Relaxed point defects in CdZn4Te4Se (Imm2)

Each is one defect in a periodic cell, named by the atoms that it adds and removes. Nearby atoms may have rearranged, and its site needn't be the most stable one. Unless it was free, the lattice is the bulk crystal's, which may come from another functional.

One interstitial B atom (BCd8Se8Te32Zn32, net moment 1 μB), relaxed in r2SCAN+rVV10 with the lattice free:
81
Lattice="-8.6232 -0.0423 -6.0904 -8.6319 -0.034 6.1028 0.1079 21.5461 -18.2754" pbc="T T T"
Cd -8.485 21.456 -18.312
Zn -8.479 17.146 -18.077
Te -12.804 19.293 -16.557
Te -4.171 19.343 -16.556
Te -8.495 15.006 -16.549
Te -8.483 19.285 -16.543
Zn -6.312 15.189 -15.074
Zn -14.957 19.438 -15.05
Zn -10.65 19.436 -15.055
Zn -2.019 19.481 -15.052
Zn -10.638 15.088 -14.992
Zn -6.323 19.471 -15.046
Te -6.281 13.053 -13.555
Te -14.952 17.298 -13.487
Te -10.638 17.279 -13.518
Te -6.315 17.312 -13.513
Te -2.012 17.325 -13.501
Te -10.554 12.969 -13.423
Zn -8.686 8.234 -12.173
Zn -12.749 12.868 -11.978
Zn -4.148 12.895 -12.021
Zn -12.783 17.175 -11.994
Zn -4.167 17.173 -11.979
Zn -8.479 17.254 -12.007
Zn -8.321 12.947 -11.891
Se -12.994 10.739 -10.74
Se -4.128 10.791 -10.734
B -8.104 11.339 -10.682
Te -8.616 6.246 -10.47
Te -12.776 15.039 -10.463
Te -8.46 15.153 -10.458
Te -8.494 19.374 -10.458
Te -4.166 15.032 -10.441
Se -9.015 9.765 -10.233
Cd -6.296 11.03 -9.239
Cd -15.11 10.769 -9.116
Cd -2.035 10.839 -9.099
Zn -10.785 6.342 -8.956
Zn -10.623 15.178 -8.963
Zn -6.478 6.415 -8.908
Cd -11.168 10.721 -8.888
Zn -6.326 15.205 -8.924
Te -2.211 8.52 -7.5
Te -6.45 8.655 -7.518
Te -10.773 4.2 -7.417
Te -6.461 4.243 -7.414
Te -15.09 8.522 -7.386
Te -10.619 13.016 -7.432
Te -6.301 13.088 -7.351
Te -10.831 8.428 -7.319
Zn -8.57 8.683 -5.962
Zn -12.942 4.298 -5.918
Zn -8.614 4.359 -5.895
Zn -4.296 4.368 -5.912
Zn -4.35 8.667 -5.943
Zn -8.474 12.849 -5.892
Zn -12.959 8.601 -5.803
Se -8.577 10.755 -4.628
Te -12.932 2.164 -4.378
Te -8.616 2.21 -4.378
Te -4.285 2.216 -4.391
Te -12.978 6.413 -4.354
Te -8.6 6.522 -4.392
Te -4.311 6.522 -4.386
Zn -15.075 2.045 -2.857
Zn -10.774 2.045 -2.877
Zn -6.445 2.078 -2.896
Zn -2.141 2.081 -2.87
Zn -10.783 6.337 -2.91
Zn -6.457 6.41 -2.848
Se -15.066 -0.037 -1.554
Se -10.76 -0.029 -1.564
Se -6.438 0.005 -1.578
Te -6.462 4.231 -1.355
Te -10.779 4.206 -1.347
Cd -17.232 -0.021 -0.02
Cd -12.91 -0.04 -0.008
Cd -4.291 -0.003 -0.02
Zn -8.618 4.17 0.159
Te -8.612 2.089 1.729
Se -10.77 -0.033 4.533
